Relaxed surfaces of Cs4TeO5 (I4)

Miller indices refer to the conventional cell with roughly a = 8.7 Å, c = 6.0 Å. A slab's termination, or an adsorbate's site, needn't be the most stable one. Unless it was free, the lattice is the bulk crystal's, which may come from another functional.

A (101) slab (12 Cs, 15 O and 3 Te atoms), relaxed in r2SCAN+rVV10 with the first 10 atoms held:
30
Lattice="6.8755 0 0 1.3068 6.7502 0 0 0 30.307" pbc="T T F"
Cs 6.778 3.343 13.136
O 0.664 0.548 13.45
Cs 3.264 1.649 14.173
O 6.344 6.066 14.278
O 1.723 4.797 14.916
Te 8.036 6.629 14.985
O 5.855 1.454 15.642
Cs 4.447 4.712 16.134
O 1.234 0.185 16.28
Cs 0.932 3.018 17.171
Cs 2.804 5.932 8.201
O 3.11 3.105 8.463
Cs 6.029 3.172 8.984
O 3.494 0.644 9.644
Te 2.627 2.302 10.075
O 0.999 1.335 10.173
O 1.652 3.89 10.616
Cs 7.03 6.652 11.189
O 3.904 2.585 11.46
Cs 3.6 5.49 11.958
Cs 4.198 1.085 17.923
O 6.046 5.048 18.551
O 3.723 3.689 19.069
Cs 1.958 6.181 19.174
Te 5.299 4.216 20.051
O 5.785 2.398 20.296
O 6.832 4.772 21.08
O 4.185 5.255 21.176
Cs 1.953 2.982 21.301
Cs 4.835 0.373 22.206

A (110) slab (12 Cs, 15 O and 3 Te atoms), relaxed in r2SCAN+rVV10:
30
Lattice="5.995 0 0 2.9975 6.1877 0 0 0 33.6283" pbc="T T F"
Cs 6.557 1.611 8.345
O 4.216 0.613 9.197
Cs 3.383 3.748 9.438
O 6.355 4.31 9.881
O 4.434 6.167 10.516
Te 6.303 6.067 10.672
O 3.358 1.615 11.525
Cs 6.359 2.254 11.994
O 6.854 5.289 12.326
Cs 3.626 4.814 13.086
Cs 3.45 1.192 14.416
O 0.486 0.786 15.062
Cs 6.712 3.704 15.488
O 4.039 4.564 16.08
Te 0.376 0 16.814
O 4.51 0 16.814
O 1.042 1.624 17.548
Cs 3.714 2.484 18.14
O 3.484 5.401 18.566
Cs 6.448 4.995 19.212
Cs 6.623 1.374 20.542
O 3.856 0.899 21.302
Cs 3.362 3.934 21.634
O 6.356 4.573 22.104
Te 3.305 0.121 22.957
O 1.437 0.021 23.112
O 3.358 1.878 23.747
Cs 6.381 2.439 24.191
O 7.213 5.574 24.431
Cs 3.559 4.577 25.284

A (112) slab (16 Cs, 20 O and 4 Te atoms), relaxed in r2SCAN+rVV10 with the first 16 atoms held:
40
Lattice="6.8755 0 0 0 12.3754 0 0 0 27.9664" pbc="T T F"
O 3.731 5.39 12.139
Cs 4.165 2.436 12.18
O 4.548 7.894 12.535
Te 5.422 6.188 12.562
O 5.985 4.481 13.231
Cs 6.501 9.939 13.312
O 4.926 0 13.585
O 6.802 6.986 13.627
Cs 0.65 1.298 13.808
Cs 1.833 4.89 14.381
O 2.424 11.577 14.836
Cs 2.858 8.624 14.878
O 3.241 1.707 15.232
Te 4.115 0 15.259
O 4.678 10.669 15.928
Cs 5.194 3.751 16.009
Cs 3.814 0.9 8.238
O 1.059 0.221 8.356
O 5.555 11.323 9.212
Cs 5.803 8.639 9.254
Te 0.209 12.22 9.945
Cs 0.674 3.534 10.419
O 5.893 1.233 10.468
O 0.699 10.541 10.737
O 6.27 6.199 10.908
O 1.561 0.724 11.033
Cs 2.015 7.452 11.157
Cs 3.508 11.084 11.408
O 3.558 6.213 16.294
O 5.405 0.785 16.446
Cs 6.271 7.484 16.417
Cs 0.409 11.249 16.933
O 1.264 5.233 17.51
Cs 2.11 2.553 17.835
Te 2.836 6.252 18.011
O 1.711 7.755 18.309
O 4.316 7.298 18.669
Cs 3.644 9.875 18.655
O 3.475 4.768 18.985
Cs 6.26 5.677 19.769

A (100) slab (12 Cs, 15 O and 3 Te atoms), relaxed in r2SCAN+rVV10:
30
Lattice="5.995 0 0 0 8.7507 0 0 0 28.6729" pbc="T T F"
Cs 0.032 5.966 8.117
Cs 3.287 1.633 8.258
O 1.667 8.104 8.718
O 0.553 1.736 9.394
O 4.692 8.439 9.513
Te 0.464 8.694 10.054
O 0.47 6.86 10.726
Cs 3.387 6.234 10.884
Cs 0.623 3.678 11.539
O 0.761 0.57 11.814
Cs 3.617 0.963 12.445
O 3.995 3.86 12.649
Cs 0.389 6.945 13.675
O 3.395 6.221 13.786
O 1.437 4.375 14.336
Te 3.301 4.375 14.336
O 3.395 2.53 14.887
Cs 0.389 1.806 14.998
O 3.995 4.89 16.024
Cs 3.617 7.788 16.228
O 0.761 8.181 16.859
Cs 0.623 5.073 17.134
Cs 3.387 2.517 17.789
O 0.47 1.891 17.947
Te 0.464 0.056 18.619
O 4.692 0.312 19.16
O 0.553 7.015 19.279
O 1.667 0.646 19.955
Cs 3.287 7.118 20.415
Cs 0.032 2.784 20.556
